Relaxed structures: LuGaB2O6

Biaxial strain was applied to LuGaB2O6 in the (0001) plane. Positive strain is tensile. Indices refer to the conventional cell of the ordered crystal (R-3). The atoms and the rest of the lattice relaxed, so that the only stress is the imposed one.

LuGaB2O6 (R-3), -3% biaxial strain in the (0001) plane, relaxed in r2SCAN (VASP):
{"group": "R-3", "cell": {"a": 4.597, "c": 15.778}, "sites": [["B", "6c", 0, 0, 0.2604], ["Ga", "3a", 0, 0, 0], ["Lu", "3b", 0, 0, 0.5], ["O", "18f", 0.0223, 0.3077, 0.7429]]}

LuGaB2O6 (R-3), -3% biaxial strain in the (0001) plane, relaxed in PBEsol (VASP):
{"group": "R-3", "cell": {"a": 4.597, "c": 15.728}, "sites": [["B", "6c", 0, 0, 0.2604], ["Ga", "3a", 0, 0, 0], ["Lu", "3b", 0, 0, 0.5], ["O", "18f", 0.0208, 0.308, 0.7429]]}

LuGaB2O6 (R-3), -1.5% biaxial strain in the (0001) plane, relaxed in r2SCAN (VASP):
{"group": "R-3", "cell": {"a": 4.668, "c": 15.53}, "sites": [["B", "6c", 0, 0, 0.2599], ["Ga", "3a", 0, 0, 0], ["Lu", "3b", 0, 0, 0.5], ["O", "18f", 0.0242, 0.3053, 0.7432]]}

LuGaB2O6 (R-3), -1.5% biaxial strain in the (0001) plane, relaxed in PBEsol (VASP):
{"group": "R-3", "cell": {"a": 4.668, "c": 15.474}, "sites": [["B", "6c", 0, 0, 0.26], ["Ga", "3a", 0, 0, 0], ["Lu", "3b", 0, 0, 0.5], ["O", "18f", 0.0227, 0.7171, 0.7433]]}

LuGaB2O6 (R-3), +1.5% biaxial strain in the (0001) plane, relaxed in r2SCAN (VASP):
{"group": "R-3", "cell": {"a": 4.81, "c": 15.063}, "sites": [["B", "6c", 0, 0, 0.259], ["Ga", "3a", 0, 0, 0], ["Lu", "3b", 0, 0, 0.5], ["O", "18f", 0.0269, 0.7266, 0.7438]]}

LuGaB2O6 (R-3), +1.5% biaxial strain in the (0001) plane, relaxed in PBEsol (VASP):
{"group": "R-3", "cell": {"a": 4.81, "c": 14.996}, "sites": [["B", "6c", 0, 0, 0.259], ["Ga", "3a", 0, 0, 0], ["Lu", "3b", 0, 0, 0.5], ["O", "18f", 0.0252, 0.3004, 0.744]]}

LuGaB2O6 (R-3), +3% biaxial strain in the (0001) plane, relaxed in r2SCAN (VASP):
{"group": "R-3", "cell": {"a": 4.881, "c": 14.848}, "sites": [["B", "6c", 0, 0, 0.2585], ["Ga", "3a", 0, 0, 0], ["Lu", "3b", 0, 0, 0.5], ["O", "18f", 0.0277, 0.2976, 0.7441]]}

LuGaB2O6 (R-3), +3% biaxial strain in the (0001) plane, relaxed in PBEsol (VASP):
{"group": "R-3", "cell": {"a": 4.882, "c": 14.776}, "sites": [["B", "6c", 0, 0, 0.2586], ["Ga", "3a", 0, 0, 0], ["Lu", "3b", 0, 0, 0.5], ["O", "18f", 0.0259, 0.2976, 0.7442]]}

LuGaB2O6 (R-3), +3% biaxial strain in the (0001) plane, other dimensions held, relaxed in r2SCAN (VASP):
{"group": "R-3", "cell": {"a": 4.881, "c": 15.291}, "sites": [["B", "6c", 0, 0, 0.2591], ["Ga", "3a", 0, 0, 0], ["Lu", "3b", 0, 0, 0.5], ["O", "18f", 0.0267, 0.2979, 0.7437]]}

LuGaB2O6 (R-3), +3% biaxial strain in the (0001) plane, other dimensions held, relaxed in PBEsol (VASP):
{"group": "R-3", "cell": {"a": 4.882, "c": 15.229}, "sites": [["B", "6c", 0, 0, 0.259], ["Ga", "3a", 0, 0, 0], ["Lu", "3b", 0, 0, 0.5], ["O", "18f", 0.0249, 0.2978, 0.7439]]}
